Relaxed structures from a DFT study of the coincidence interface of Mo(110) with two sheets of graphene

They can include metastable forms and reference structures, such as a clean host or a free molecule. Learned potentials proposed many of the starting structures, and made any amorphous part.

A periodic cell (C88Mo97), relaxed in r2SCAN+rVV10 with the first 60 atoms held:
185
Lattice="1.8149 10.2666 0 -9.9819 5.1333 0 1.5075 -0.8407 19.092" pbc="T T T"
Mo -9.499 5.389 1.016
Mo -6.764 5.354 1.004
Mo -7.695 7.94 0.995
Mo -4.967 7.909 1.008
Mo 0.506 7.912 1.029
Mo -8.579 10.474 1.005
Mo -3.177 10.514 1.05
Mo -4.066 13.087 1.027
Mo -3.142 2.764 1.115
Mo -0.452 2.827 1.089
Mo -4.027 5.332 1.087
Mo -1.331 5.383 1.099
Mo -2.245 7.938 1.081
Mo -5.864 10.506 1.083
Mo -0.423 10.473 1.093
Mo -6.772 13.064 1.078
C -5.498 10.75 17.165
C -4.111 11.045 17.205
C -4.919 8.419 17.313
C -3.546 8.715 17.348
C -5.888 9.424 17.328
C -6.464 11.75 17.33
C -3.147 10.044 17.369
C -3.725 12.366 17.416
C -6.062 13.078 17.386
C -4.691 13.373 17.392
C -5.31 7.108 17.59
C -2.59 7.72 17.628
C -6.114 4.421 17.651
C -7.072 5.441 17.746
C -4.351 6.092 17.701
C 2.165 6.325 17.667
C -2.987 6.396 17.735
C 2.966 8.94 17.682
C -7.23 9.131 17.696
C -1.799 10.334 17.738
C -4.199 2.397 17.78
C -4.758 4.753 17.774
C 1.768 4.987 17.816
C -8.437 5.132 17.781
C -6.665 6.781 17.755
C 1.182 7.31 17.837
C -1.21 8.012 17.83
C 0.969 2.34 17.926
C -3.796 3.741 17.926
C -2.412 4.056 17.931
C 0.377 4.678 17.936
C -2.016 5.385 17.932
C -0.22 7.018 17.91
C -7.631 7.792 17.878
C 1.584 8.649 17.865
C -0.809 9.351 17.863
C 0.591 9.646 17.947
C -1.399 11.672 17.907
C 0.573 1.011 17.968
C -1.821 1.718 17.974
C -1.423 3.05 18.043
C -0.022 3.345 18.035
C -0.62 5.68 18.003
C -0.824 0.717 18.055
Mo -1.327 1.51 3.239
Mo -7.7 4.077 3.176
Mo -4.988 4.071 3.212
Mo -2.239 4.08 3.249
Mo 0.511 4.086 3.203
Mo -8.588 6.639 3.171
Mo -3.148 6.645 3.232
Mo -5.869 6.653 3.17
Mo -0.405 6.656 3.206
Mo -6.762 9.212 3.171
Mo -4.049 9.2 3.202
Mo -1.333 9.208 3.212
Mo 1.385 9.217 3.204
Mo -7.679 11.791 3.185
Mo -4.977 11.763 3.194
Mo -2.262 11.765 3.219
Mo 0.494 0.22 5.396
Mo -3.155 2.793 5.418
Mo -0.417 2.786 5.406
Mo -6.782 5.365 5.399
Mo -4.062 5.363 5.412
Mo -1.325 5.356 5.414
Mo 1.396 5.358 5.403
Mo -7.678 7.923 5.4
Mo -4.97 7.928 5.403
Mo -2.239 7.924 5.418
Mo 0.484 7.927 5.406
Mo -5.869 10.49 5.398
Mo -3.154 10.487 5.41
Mo -0.429 10.494 5.417
Mo -6.774 13.06 5.401
Mo -4.06 13.059 5.412
Mo -1.32 1.494 7.605
Mo -7.682 4.077 7.621
Mo -4.974 4.079 7.612
Mo -2.247 4.065 7.61
Mo 0.493 4.067 7.608
Mo -8.587 6.636 7.612
Mo -5.869 6.637 7.617
Mo -3.158 6.64 7.619
Mo -0.426 6.641 7.605
Mo -6.771 9.198 7.613
Mo -4.061 9.204 7.62
Mo -1.344 9.211 7.614
Mo 1.392 9.213 7.611
Mo -7.672 11.772 7.595
Mo -4.966 11.773 7.618
Mo -2.242 11.767 7.625
Mo 0.522 7.977 9.735
Mo 0.493 0.227 9.841
Mo -3.172 2.742 9.753
Mo -0.42 2.761 9.815
Mo 1.413 5.339 9.786
Mo -6.772 5.354 9.828
Mo -1.347 5.351 9.76
Mo -7.67 7.894 9.809
Mo -4.982 7.915 9.838
Mo -2.277 7.936 9.838
Mo -5.877 10.48 9.815
Mo -3.159 10.482 9.833
Mo -6.777 13.044 9.818
Mo -4.043 13.067 9.825
Mo -4.065 5.377 9.85
Mo -0.424 10.487 9.87
Mo -0.36 6.767 11.703
Mo -2.294 3.951 11.79
Mo 0.572 4.008 11.896
Mo -1.365 1.419 12.047
Mo -4.961 4.043 12.02
Mo -7.672 4.093 11.965
Mo -8.593 6.639 12
Mo -5.887 6.638 12.03
Mo -6.799 9.201 12.027
Mo -4.074 9.225 12.001
Mo -1.396 9.184 12.035
Mo 1.403 9.185 12.021
Mo -7.685 11.786 12.016
Mo -4.989 11.804 11.961
Mo -2.24 11.765 12.024
Mo -3.148 6.613 12.083
Mo -1.075 5.238 13.372
C -5.217 10.595 14.104
C -5.822 12.934 14.086
C -7.222 4.011 14.201
C -8.214 5.013 14.21
C -6.014 7.975 14.227
C -4.219 9.588 14.229
C -2.83 9.889 14.171
C -6.627 10.307 14.221
C -4.817 11.936 14.171
C -3.422 12.252 14.217
C -5.819 4.305 14.327
C -7.82 6.36 14.299
C -6.409 6.639 14.306
C -4.606 8.254 14.278
C -7.018 8.981 14.347
C 2.191 9.841 14.308
C -2.44 11.254 14.277
C -7.218 12.628 14.266
C -4.822 3.323 14.444
C -5.413 5.642 14.411
C 1.793 8.513 14.42
C -7.617 11.31 14.444
C -0.582 0.607 14.521
C -1.872 8.882 14.477
C -0.52 9.213 14.53
C -0.123 10.562 14.503
C -1.088 11.586 14.541
C 1.193 2.218 14.592
C 1.589 3.552 14.638
C -3.641 7.256 14.599
C -4.048 5.937 14.727
C 0.447 8.208 14.719
C -0.18 1.918 14.78
C -2.279 7.572 14.774
C -3.501 3.603 14.923
C 1.042 5.885 14.906
C -2.532 2.599 14.972
C 0.639 4.545 15.005
C 0.069 6.909 15.021
C -1.148 2.891 15.106
C -3.107 4.939 15.081
C -1.325 6.606 15.18
C -0.735 4.221 15.325
C -1.748 5.261 15.424

A periodic cell (C88Mo97), relaxed in r2SCAN+rVV10 with the first 60 atoms held:
185
Lattice="1.8149 10.2666 0 -9.9819 5.1333 0 1.5075 -0.8407 19.092" pbc="T T T"
Mo -9.499 5.389 1.016
Mo -6.764 5.354 1.004
Mo -7.695 7.94 0.995
Mo -4.967 7.909 1.008
Mo 0.506 7.912 1.029
Mo -8.579 10.474 1.005
Mo -3.177 10.514 1.05
Mo -4.066 13.087 1.027
Mo -3.142 2.764 1.115
Mo -0.452 2.827 1.089
Mo -4.027 5.332 1.087
Mo -1.331 5.383 1.099
Mo -2.245 7.938 1.081
Mo -5.864 10.506 1.083
Mo -0.423 10.473 1.093
Mo -6.772 13.064 1.078
C -5.498 10.75 17.165
C -4.111 11.045 17.205
C -4.919 8.419 17.313
C -3.546 8.715 17.348
C -5.888 9.424 17.328
C -6.464 11.75 17.33
C -3.147 10.044 17.369
C -3.725 12.366 17.416
C -6.062 13.078 17.386
C -4.691 13.373 17.392
C -5.31 7.108 17.59
C -2.59 7.72 17.628
C -6.114 4.421 17.651
C -7.072 5.441 17.746
C -4.351 6.092 17.701
C 2.165 6.325 17.667
C -2.987 6.396 17.735
C 2.966 8.94 17.682
C -7.23 9.131 17.696
C -1.799 10.334 17.738
C -4.199 2.397 17.78
C -4.758 4.753 17.774
C 1.768 4.987 17.816
C -8.437 5.132 17.781
C -6.665 6.781 17.755
C 1.182 7.31 17.837
C -1.21 8.012 17.83
C 0.969 2.34 17.926
C -3.796 3.741 17.926
C -2.412 4.056 17.931
C 0.377 4.678 17.936
C -2.016 5.385 17.932
C -0.22 7.018 17.91
C -7.631 7.792 17.878
C 1.584 8.649 17.865
C -0.809 9.351 17.863
C 0.591 9.646 17.947
C -1.399 11.672 17.907
C 0.573 1.011 17.968
C -1.821 1.718 17.974
C -1.423 3.05 18.043
C -0.022 3.345 18.035
C -0.62 5.68 18.003
C -0.824 0.717 18.055
Mo -1.339 1.513 3.241
Mo -7.712 4.079 3.181
Mo -4.996 4.074 3.211
Mo 0.5 4.092 3.207
Mo -8.598 6.643 3.176
Mo -3.159 6.648 3.233
Mo -5.884 6.655 3.169
Mo -0.416 6.658 3.211
Mo -6.773 9.217 3.175
Mo -4.063 9.199 3.204
Mo -1.345 9.21 3.214
Mo 1.374 9.219 3.205
Mo -7.692 11.794 3.187
Mo -4.985 11.765 3.196
Mo -2.276 11.768 3.218
Mo -2.249 4.081 3.253
Mo 0.463 0.227 5.404
Mo -3.174 2.8 5.418
Mo -0.435 2.797 5.407
Mo -6.801 5.371 5.399
Mo -4.088 5.375 5.404
Mo -1.344 5.366 5.423
Mo 1.374 5.368 5.416
Mo -7.703 7.932 5.407
Mo -4.992 7.94 5.408
Mo -2.258 7.926 5.426
Mo 0.464 7.933 5.419
Mo -5.901 10.499 5.404
Mo -3.173 10.495 5.416
Mo -0.454 10.501 5.413
Mo -6.801 13.067 5.399
Mo -4.086 13.069 5.414
Mo -1.375 1.497 7.601
Mo -7.725 4.095 7.612
Mo -4.993 4.084 7.616
Mo -2.286 4.089 7.602
Mo 0.454 4.089 7.624
Mo -8.615 6.645 7.606
Mo -5.903 6.65 7.619
Mo -3.179 6.649 7.623
Mo -0.454 6.642 7.649
Mo -6.819 9.218 7.636
Mo -4.097 9.214 7.619
Mo -1.369 9.208 7.633
Mo 1.343 9.22 7.616
Mo -7.73 11.774 7.63
Mo -5 11.782 7.606
Mo -2.279 11.778 7.624
Mo -0.518 2.726 9.704
Mo -3.187 2.808 9.833
Mo -6.804 5.381 9.802
Mo -4.085 5.382 9.828
Mo -7.734 7.918 9.838
Mo -5.002 7.923 9.827
Mo -2.298 7.94 9.833
Mo -5.92 10.492 9.823
Mo -3.195 10.499 9.804
Mo -6.798 13.121 9.758
Mo -4.091 13.075 9.795
Mo 0.432 0.243 9.863
Mo -1.384 5.372 9.85
Mo 1.35 5.378 9.905
Mo 0.421 7.954 9.859
Mo -0.498 10.483 9.863
Mo 0.218 3.775 11.755
Mo -7.59 12.042 11.861
Mo -7.69 4.101 11.973
Mo -5.019 4.113 11.981
Mo -5.92 6.648 11.991
Mo -3.214 6.642 12.036
Mo -0.552 6.672 11.968
Mo -6.795 9.158 12.009
Mo -4.111 9.195 11.976
Mo -1.412 9.248 12.047
Mo -4.981 11.771 11.955
Mo -2.33 11.81 11.981
Mo -1.458 1.493 12.089
Mo -2.369 4.039 12.054
Mo -8.636 6.517 12.058
Mo 1.273 9.278 12.058
Mo 1.248 5.247 13.178
C -5.218 2.937 14.124
C -4.211 10.574 14.098
C -4.809 12.908 14.114
C -4.816 4.269 14.236
C -7.213 4.987 14.237
C -5.814 5.276 14.172
C -4.615 9.239 14.218
C -2.808 10.868 14.181
C -5.219 11.575 14.217
C -2.407 12.198 14.233
C -5.795 13.919 14.244
C -2.835 2.252 14.301
C -5.422 6.616 14.262
C -4.011 6.902 14.31
C -3.612 8.241 14.27
C -1.865 1.244 14.413
C -3.42 4.574 14.366
C -6.412 7.616 14.427
C -2.225 8.53 14.449
C -6.016 8.95 14.385
C 1.851 9.482 14.432
C -1.83 9.857 14.362
C -0.461 10.165 14.391
C -7.17 13.596 14.361
C 0.444 0.556 14.514
C -2.43 3.587 14.52
C -3.024 5.916 14.489
C -8.176 6.001 14.494
C -6.578 11.274 14.546
C 2.423 7.141 14.631
C 0.495 9.147 14.552
C -0.516 1.57 14.669
C -7.775 7.316 14.713
C -6.973 9.94 14.735
C -1.274 7.539 14.79
C -1.673 6.21 14.851
C 0.093 7.849 14.869
C -0.136 2.858 15.036
C -1.111 3.867 14.991
C 1.066 6.85 14.999
C 1.253 3.153 15.065
C -0.724 5.205 15.128
C 1.675 4.496 15.183
C 0.669 5.522 15.278

A periodic cell (C88Mo96), relaxed in r2SCAN+rVV10 with the first 60 atoms held:
184
Lattice="1.8149 10.2666 0 -9.9819 5.1333 0 1.5075 -0.8407 19.092" pbc="T T T"
Mo -9.499 5.389 1.016
Mo -6.764 5.354 1.004
Mo -7.695 7.94 0.995
Mo -4.967 7.909 1.008
Mo 0.506 7.912 1.029
Mo -8.579 10.474 1.005
Mo -3.177 10.514 1.05
Mo -4.066 13.087 1.027
Mo -3.142 2.764 1.115
Mo -0.452 2.827 1.089
Mo -4.027 5.332 1.087
Mo -1.331 5.383 1.099
Mo -2.245 7.938 1.081
Mo -5.864 10.506 1.083
Mo -0.423 10.473 1.093
Mo -6.772 13.064 1.078
C -5.498 10.75 17.165
C -4.111 11.045 17.205
C -4.919 8.419 17.313
C -3.546 8.715 17.348
C -5.888 9.424 17.328
C -6.464 11.75 17.33
C -3.147 10.044 17.369
C -3.725 12.366 17.416
C -6.062 13.078 17.386
C -4.691 13.373 17.392
C -5.31 7.108 17.59
C -2.59 7.72 17.628
C -6.114 4.421 17.651
C -7.072 5.441 17.746
C -4.351 6.092 17.701
C 2.165 6.325 17.667
C -2.987 6.396 17.735
C 2.966 8.94 17.682
C -7.23 9.131 17.696
C -1.799 10.334 17.738
C -4.199 2.397 17.78
C -4.758 4.753 17.774
C 1.768 4.987 17.816
C -8.437 5.132 17.781
C -6.665 6.781 17.755
C 1.182 7.31 17.837
C -1.21 8.012 17.83
C 0.969 2.34 17.926
C -3.796 3.741 17.926
C -2.412 4.056 17.931
C 0.377 4.678 17.936
C -2.016 5.385 17.932
C -0.22 7.018 17.91
C -7.631 7.792 17.878
C 1.584 8.649 17.865
C -0.809 9.351 17.863
C 0.591 9.646 17.947
C -1.399 11.672 17.907
C 0.573 1.011 17.968
C -1.821 1.718 17.974
C -1.423 3.05 18.043
C -0.022 3.345 18.035
C -0.62 5.68 18.003
C -0.824 0.717 18.055
Mo -7.702 4.081 3.195
Mo -4.986 4.076 3.229
Mo 0.51 4.091 3.221
Mo -8.589 6.644 3.19
Mo -5.871 6.655 3.186
Mo -0.405 6.658 3.225
Mo -6.762 9.216 3.19
Mo -4.052 9.202 3.22
Mo -1.333 9.211 3.231
Mo 1.384 9.219 3.222
Mo -7.681 11.795 3.201
Mo -4.974 11.767 3.212
Mo -2.262 11.767 3.236
Mo -1.327 1.514 3.259
Mo -2.239 4.082 3.269
Mo -3.147 6.649 3.25
Mo 0.485 0.228 5.441
Mo -0.418 2.795 5.445
Mo -6.785 5.371 5.433
Mo -4.063 5.371 5.447
Mo 1.392 5.366 5.441
Mo -7.684 7.931 5.432
Mo -4.968 7.937 5.438
Mo 0.485 7.932 5.447
Mo -5.875 10.5 5.434
Mo -3.147 10.495 5.446
Mo -6.779 13.065 5.435
Mo -4.061 13.067 5.439
Mo -3.15 2.801 5.456
Mo -1.325 5.365 5.451
Mo -2.234 7.927 5.45
Mo -0.427 10.499 5.452
Mo -1.332 1.517 7.678
Mo -7.687 4.084 7.661
Mo -4.966 4.088 7.663
Mo -2.236 4.082 7.676
Mo 0.479 4.083 7.673
Mo -8.598 6.649 7.668
Mo -3.142 6.643 7.671
Mo -0.425 6.649 7.68
Mo -5.879 6.654 7.66
Mo -6.787 9.217 7.661
Mo -4.05 9.212 7.66
Mo -1.325 9.21 7.677
Mo 1.386 9.22 7.672
Mo -7.693 11.789 7.669
Mo -4.962 11.783 7.654
Mo -2.237 11.784 7.669
Mo -5.873 10.502 9.838
Mo 0.485 0.226 9.903
Mo -3.14 2.819 9.899
Mo -0.435 2.789 9.915
Mo -6.787 5.368 9.883
Mo -4.062 5.375 9.884
Mo -1.346 5.365 9.927
Mo 1.364 5.36 9.897
Mo -7.712 7.923 9.887
Mo -4.964 7.931 9.852
Mo -2.234 7.926 9.911
Mo 0.484 7.938 9.929
Mo -3.123 10.51 9.872
Mo -0.406 10.502 9.91
Mo -6.783 13.071 9.862
Mo -4.04 13.083 9.872
Mo -1.341 1.514 12.03
Mo -7.695 4.112 12.044
Mo -2.238 4.077 12.05
Mo -5.875 6.644 12.023
Mo -6.768 9.195 12.008
Mo -4.081 9.255 12.004
Mo -7.656 11.753 12.035
Mo -4.962 11.822 11.99
Mo -4.943 4.076 12.053
Mo 0.476 4.104 12.115
Mo -0.421 6.638 12.123
Mo -8.618 6.674 12.094
Mo -3.155 6.672 12.091
Mo -1.348 9.221 12.096
Mo 1.375 9.189 12.105
Mo -2.221 11.764 12.07
C -5.088 10.651 14.125
C -5.892 8.024 14.165
C -4.493 8.32 14.216
C -4.096 9.648 14.233
C -2.708 9.966 14.236
C -6.49 10.358 14.156
C -4.689 11.985 14.215
C -5.687 12.987 14.18
C -7.101 4.058 14.289
C -5.698 4.351 14.335
C -5.297 5.69 14.321
C 1.128 5.915 14.336
C -6.29 6.687 14.282
C -6.888 9.026 14.254
C -7.475 11.365 14.291
C -3.295 12.294 14.3
C -7.08 12.695 14.281
C 1.706 3.579 14.374
C -8.088 5.052 14.427
C -7.688 6.391 14.402
C -3.516 7.309 14.383
C -2.146 7.615 14.404
C -1.74 8.958 14.39
C -2.305 11.308 14.409
C -4.711 3.365 14.454
C 0.726 4.574 14.492
C -3.909 5.984 14.47
C 0.168 6.93 14.458
C 0.574 8.267 14.53
C 1.937 8.572 14.508
C 1.312 2.243 14.559
C -1.189 6.598 14.551
C -0.386 9.285 14.582
C 2.337 9.893 14.651
C -3.353 3.657 14.788
C -0.618 4.276 14.833
C -2.952 4.985 14.756
C -1.585 5.284 14.811
C -0.965 11.601 14.797
C -0.435 0.621 14.913
C -0.037 1.952 14.914
C 0.002 10.597 14.86
C -2.393 2.659 14.983
C -1.006 2.954 15.033

A periodic cell (C88Mo95), relaxed in r2SCAN+rVV10 with the first 60 atoms held:
183
Lattice="1.8149 10.2666 0 -9.9819 5.1333 0 1.5356 -0.8638 19.158" pbc="T T T"
Mo -9.498 5.388 1.019
Mo -6.763 5.352 1.007
Mo -7.694 7.939 0.998
Mo -4.965 7.908 1.012
Mo 0.507 7.91 1.033
Mo -8.578 10.473 1.008
Mo -4.064 13.086 1.03
Mo -3.14 2.763 1.119
Mo -0.451 2.826 1.093
Mo -4.025 5.33 1.09
Mo -1.329 5.382 1.103
Mo -2.243 7.937 1.085
Mo -5.863 10.504 1.087
Mo -3.175 10.512 1.053
Mo -0.421 10.472 1.096
Mo -6.77 13.063 1.081
C -5.473 10.73 17.224
C -4.086 11.024 17.265
C -4.894 8.398 17.373
C -3.52 8.694 17.408
C -5.863 9.403 17.388
C -3.122 10.023 17.429
C -6.438 11.729 17.39
C -6.036 13.057 17.446
C -3.699 12.345 17.476
C -4.665 13.352 17.452
C -6.088 4.4 17.713
C 2.191 6.304 17.728
C -5.284 7.086 17.651
C -2.564 7.698 17.689
C 2.992 8.919 17.743
C -4.173 2.376 17.841
C -4.732 4.732 17.836
C -8.411 5.111 17.842
C -7.046 5.419 17.807
C -4.325 6.07 17.763
C -2.96 6.374 17.796
C -6.639 6.76 17.816
C -7.204 9.109 17.758
C -1.772 10.313 17.799
C 1.794 4.966 17.877
C 1.209 7.289 17.899
C -7.604 7.77 17.94
C -1.184 7.99 17.892
C 1.611 8.627 17.927
C -0.783 9.33 17.925
C 0.599 0.989 18.03
C -1.795 1.696 18.036
C 0.995 2.318 17.988
C -3.769 3.719 17.988
C -2.386 4.034 17.993
C 0.403 4.657 17.998
C -1.989 5.363 17.994
C -0.193 6.996 17.972
C 0.618 9.624 18.009
C -1.373 11.651 17.969
C -0.797 0.695 18.117
C -1.396 3.029 18.105
C 0.005 3.324 18.098
C -0.593 5.658 18.065
Mo -7.699 4.078 3.205
Mo -4.982 4.076 3.238
Mo 0.513 4.086 3.231
Mo -8.584 6.642 3.198
Mo -5.869 6.655 3.195
Mo -0.4 6.656 3.233
Mo -6.758 9.218 3.199
Mo -4.045 9.202 3.229
Mo -1.329 9.209 3.24
Mo 1.387 9.218 3.23
Mo -7.678 11.794 3.212
Mo -4.969 11.767 3.222
Mo -2.256 11.769 3.246
Mo -1.324 1.511 3.263
Mo -2.233 4.081 3.272
Mo -3.144 6.649 3.256
Mo -6.778 5.373 5.448
Mo -7.674 7.931 5.45
Mo -5.864 10.497 5.447
Mo -6.773 13.067 5.449
Mo 0.488 0.23 5.453
Mo -3.143 2.795 5.467
Mo -0.411 2.799 5.454
Mo -4.053 5.366 5.453
Mo -1.32 5.369 5.467
Mo 1.404 5.37 5.457
Mo -4.956 7.934 5.454
Mo -2.224 7.929 5.469
Mo 0.49 7.937 5.464
Mo -3.142 10.493 5.462
Mo -0.423 10.498 5.472
Mo -4.06 13.066 5.459
Mo -1.329 1.503 7.7
Mo -7.685 4.089 7.681
Mo -4.952 4.086 7.674
Mo -2.228 4.082 7.697
Mo 0.488 4.084 7.686
Mo -8.593 6.655 7.684
Mo -5.857 6.651 7.677
Mo -3.129 6.658 7.697
Mo -0.407 6.654 7.701
Mo -6.773 9.222 7.682
Mo -4.043 9.214 7.681
Mo -1.323 9.215 7.711
Mo 1.398 9.215 7.687
Mo -7.683 11.79 7.683
Mo -4.95 11.779 7.676
Mo -2.236 11.781 7.689
Mo 0.475 0.254 9.925
Mo -3.117 2.804 9.902
Mo -0.39 2.82 9.936
Mo -6.772 5.372 9.888
Mo -4.064 5.364 9.915
Mo -1.336 5.371 9.92
Mo 1.372 5.376 9.924
Mo -7.664 7.938 9.898
Mo -4.945 7.928 9.896
Mo -2.215 7.909 9.948
Mo -5.859 10.498 9.884
Mo -3.088 10.496 9.93
Mo -0.403 10.517 9.946
Mo -6.777 13.069 9.882
Mo -4.022 13.07 9.89
Mo 0.453 7.942 9.959
Mo -7.661 4.087 12.004
Mo -2.237 4.076 12.007
Mo -4.042 9.167 12.027
Mo -4.947 11.767 12.005
Mo -1.302 1.621 12.146
Mo -4.935 4.019 12.069
Mo 0.492 4.134 12.052
Mo -5.873 6.645 12.094
Mo -3.176 6.568 12.083
Mo -8.559 6.675 12.108
Mo -6.769 9.249 12.054
Mo 1.458 9.27 12.082
Mo -2.22 11.736 12.137
Mo -7.657 11.823 12.056
Mo -0.44 6.668 12.267
C -2.607 9.036 13.962
C 0.159 9.674 14.014
C -1.62 8.002 14.087
C -0.258 8.327 14.097
C -2.191 10.382 14.076
C -0.825 10.725 14.083
C -3.966 8.743 14.235
C -4.947 9.736 14.228
C -4.545 11.081 14.237
C -5.106 13.411 14.224
C -7.916 4.138 14.276
C -7.523 5.48 14.257
C -6.131 5.773 14.349
C 0.706 7.309 14.32
C -4.361 7.392 14.264
C 2.09 7.627 14.276
C -6.738 8.108 14.324
C 2.489 8.972 14.277
C -6.339 9.435 14.308
C 1.512 9.966 14.29
C -7.339 10.43 14.323
C -3.157 11.391 14.265
C -6.916 11.768 14.287
C -5.522 12.069 14.256
C 0.091 1.056 14.352
C 1.473 1.347 14.404
C -5.541 3.448 14.43
C -5.746 7.102 14.358
C -8.126 7.816 14.442
C -4.558 2.44 14.492
C -5.145 4.768 14.518
C -3.386 6.399 14.498
C -2.013 6.705 14.465
C -2.244 1.731 14.575
C 1.288 5.002 14.648
C -0.88 2.04 14.653
C 0.885 3.68 14.706
C -3.783 5.069 14.705
C 0.311 6.012 14.654
C -3.213 2.73 14.788
C -1.055 5.713 14.792
C -0.479 3.369 14.876
C -2.822 4.062 14.903
C -1.448 4.383 14.963

A periodic cell (C88Mo95), relaxed in r2SCAN+rVV10 with the first 60 atoms held:
183
Lattice="1.8149 10.2666 0 -9.9819 5.1333 0 1.5356 -0.8638 19.158" pbc="T T T"
Mo -9.498 5.388 1.019
Mo -6.763 5.352 1.007
Mo -7.694 7.939 0.998
Mo -4.965 7.908 1.012
Mo 0.507 7.91 1.033
Mo -8.578 10.473 1.008
Mo -4.064 13.086 1.03
Mo -3.14 2.763 1.119
Mo -0.451 2.826 1.093
Mo -4.025 5.33 1.09
Mo -1.329 5.382 1.103
Mo -2.243 7.937 1.085
Mo -5.863 10.504 1.087
Mo -3.175 10.512 1.053
Mo -0.421 10.472 1.096
Mo -6.77 13.063 1.081
C -5.473 10.73 17.224
C -4.086 11.024 17.265
C -4.894 8.398 17.373
C -3.52 8.694 17.408
C -5.863 9.403 17.388
C -3.122 10.023 17.429
C -6.438 11.729 17.39
C -6.036 13.057 17.446
C -3.699 12.345 17.476
C -4.665 13.352 17.452
C -6.088 4.4 17.713
C 2.191 6.304 17.728
C -5.284 7.086 17.651
C -2.564 7.698 17.689
C 2.992 8.919 17.743
C -4.173 2.376 17.841
C -4.732 4.732 17.836
C -8.411 5.111 17.842
C -7.046 5.419 17.807
C -4.325 6.07 17.763
C -2.96 6.374 17.796
C -6.639 6.76 17.816
C -7.204 9.109 17.758
C -1.772 10.313 17.799
C 1.794 4.966 17.877
C 1.209 7.289 17.899
C -7.604 7.77 17.94
C -1.184 7.99 17.892
C 1.611 8.627 17.927
C -0.783 9.33 17.925
C 0.599 0.989 18.03
C -1.795 1.696 18.036
C 0.995 2.318 17.988
C -3.769 3.719 17.988
C -2.386 4.034 17.993
C 0.403 4.657 17.998
C -1.989 5.363 17.994
C -0.193 6.996 17.972
C 0.618 9.624 18.009
C -1.373 11.651 17.969
C -0.797 0.695 18.117
C -1.396 3.029 18.105
C 0.005 3.324 18.098
C -0.593 5.658 18.065
Mo -7.698 4.079 3.205
Mo -4.981 4.073 3.236
Mo 0.51 4.087 3.23
Mo -8.587 6.641 3.199
Mo -5.868 6.652 3.196
Mo -0.401 6.654 3.228
Mo -6.761 9.214 3.197
Mo -4.047 9.198 3.229
Mo -1.331 9.208 3.233
Mo 1.385 9.217 3.23
Mo -7.677 11.793 3.208
Mo -4.972 11.765 3.22
Mo -2.26 11.767 3.241
Mo -1.324 1.51 3.267
Mo -2.236 4.079 3.278
Mo -3.146 6.645 3.26
Mo -6.777 5.364 5.449
Mo -7.679 7.925 5.448
Mo -4.968 7.93 5.45
Mo -5.871 10.496 5.443
Mo -6.775 13.063 5.448
Mo 0.491 0.228 5.454
Mo -3.144 2.797 5.473
Mo -0.416 2.795 5.461
Mo -4.058 5.363 5.458
Mo -1.323 5.356 5.47
Mo 1.392 5.362 5.454
Mo -2.228 7.917 5.462
Mo 0.486 7.934 5.455
Mo -3.142 10.486 5.457
Mo -0.427 10.502 5.467
Mo -4.054 13.06 5.46
Mo -1.32 1.515 7.699
Mo -7.687 4.087 7.682
Mo -4.956 4.076 7.688
Mo -2.235 4.075 7.709
Mo 0.489 4.073 7.689
Mo -8.595 6.649 7.684
Mo -5.862 6.637 7.679
Mo -3.145 6.637 7.682
Mo -0.427 6.63 7.7
Mo -6.779 9.209 7.676
Mo -4.046 9.208 7.665
Mo -1.324 9.207 7.699
Mo 1.389 9.214 7.679
Mo -7.69 11.783 7.677
Mo -4.955 11.779 7.67
Mo -2.226 11.787 7.701
Mo 0.458 0.241 9.932
Mo -4.005 5.349 9.94
Mo -6.771 5.358 9.896
Mo -1.323 5.374 9.942
Mo 1.377 5.372 9.91
Mo -7.692 7.92 9.885
Mo -4.939 7.91 9.884
Mo -2.222 7.921 9.904
Mo 0.505 7.949 9.931
Mo -5.869 10.494 9.867
Mo -3.156 10.485 9.895
Mo -0.434 10.494 9.921
Mo -6.765 13.068 9.885
Mo -4.041 13.066 9.889
Mo -3.121 2.773 9.951
Mo -0.456 2.8 9.962
Mo -5.861 6.622 12.031
Mo -6.764 9.2 11.991
Mo -4.048 9.159 12.043
Mo -1.346 9.188 12.037
Mo 1.388 9.246 12.041
Mo -2.283 11.69 12.042
Mo -4.984 11.787 12.045
Mo -4.946 4.015 12.054
Mo -7.684 4.114 12.063
Mo 0.542 4.121 12.078
Mo -8.571 6.676 12.077
Mo -0.39 6.729 12.114
Mo -7.659 11.792 12.084
Mo -3.12 6.589 12.171
Mo -1.359 1.51 12.299
C -3.49 3.845 13.984
C -0.72 4.475 14.042
C -2.494 2.823 14.116
C -1.133 3.136 14.139
C -3.072 5.185 14.101
C -1.706 5.512 14.104
C -5.993 8.213 14.208
C -6.593 10.554 14.181
C -5.198 10.846 14.226
C -3.431 12.472 14.225
C 1.215 2.434 14.323
C -4.848 3.552 14.269
C 1.612 3.778 14.282
C -7.22 4.241 14.336
C -5.828 4.542 14.294
C 0.636 4.771 14.29
C -5.427 5.883 14.294
C 1.03 6.125 14.325
C -4.04 6.189 14.302
C -7.794 6.574 14.346
C -6.402 6.875 14.305
C -4.607 8.519 14.335
C -6.982 9.214 14.252
C -4.209 9.838 14.343
C -4.815 12.172 14.287
C -5.807 13.18 14.279
C -2.887 1.515 14.415
C -0.168 2.119 14.36
C -8.215 5.237 14.383
C -3.625 7.509 14.432
C -2.834 10.133 14.432
C -2.449 11.477 14.372
C -7.574 11.556 14.355
C -7.195 12.892 14.391
C -1.302 6.799 14.513
C 0.059 7.113 14.591
C -2.27 7.807 14.644
C 0.411 -0.19 14.687
C -0.562 0.822 14.682
C 1.822 8.753 14.683
C -1.87 9.137 14.674
C -0.117 10.788 14.735
C 0.458 8.441 14.806
C -0.51 9.454 14.835
